Triclinic Ag3AuCd2O8 from first principles

Ag3AuCd2O8 was derived from Ag2CdO4 (I41/a; itself a constructed crystal) by replacing 25% of the Ag by Au in an ordered pattern.

HSE06: hybrid DFT (VASP), gave the structure
r2SCAN: meta-GGA DFT (VASP), relaxed for itself
MACE-MPA-0: machine-learned potential, relaxed for itself

Computing times, on virtual CPUs of a shared AMD EPYC server
Method | k-points | One run
HSE06 (VASP) | 2×2×2 | 3.1 min on 16 CPUs
r2SCAN (VASP) | 6×6×6 | 3.8 min on 16 CPUs
MACE-MPA-0 | n/a | under 1 s on 1 CPU
One run is the wall time to compute the 14-atom cell from scratch, at fixed geometry with those k-points, plus any analysis of its bands, orbitals and charges, which differs between methods. Semilocal runs correct the energies, forces and stresses of HSE06 (VASP) for a coarse k-mesh, and a single run's time leaves them out.

The HSE06 k-mesh is coarse, which can put its gap about 0.1 eV off.

The crystal is triclinic (P-1). Its primitive cell in fractional coordinates:
a, b, c = 6.548, 6.534, 6.502 Å; α, β, γ = 125.98°, 126.11°, 80.09°
O 0.2452 0.1078 0.4497
O 0.5048 0.1422 0.0503
O 0.8612 0.9055 0.3626
O 0.8888 0.3445 0.1374
O 0.657 0.796 0.5515
O 0.093 0.454 0.9485
O 0.5448 0.4967 0.6388
O 0.2052 0.7533 0.8612
Au 0.375 0.125 0.25
Ag 0.875 0.125 0.25
Ag 0.875 0.125 0.75
Ag 0.875 0.625 0.75
Cd 0.2479 0.748 0.4966
Cd 0.5021 0.502 0.0034

Property | HSE06 | r2SCAN | MACE-MPA-0
Band gap (eV) | 2.20 | 1.03 | n/a
Formation energy (eV/atom) | −0.255 | −0.534 | −0.481
Volume per atom (Å³) | 12.52 | 12.52 | 13.11
Bulk modulus (GPa) | n/a | n/a | 93
Harmonic-mean electron mass (m_e) | n/a | 2.862 | n/a

In HSE06 the valence edge is mainly O p and Au d; the conduction edge is mainly Ag d and O p. In GPAW, PBEsol gives a formation energy of −0.411 eV/atom (while in VASP it gives −0.473 eV/atom).

At 0 K, MACE-MPA-0 finds no imaginary vibration at the zone centre.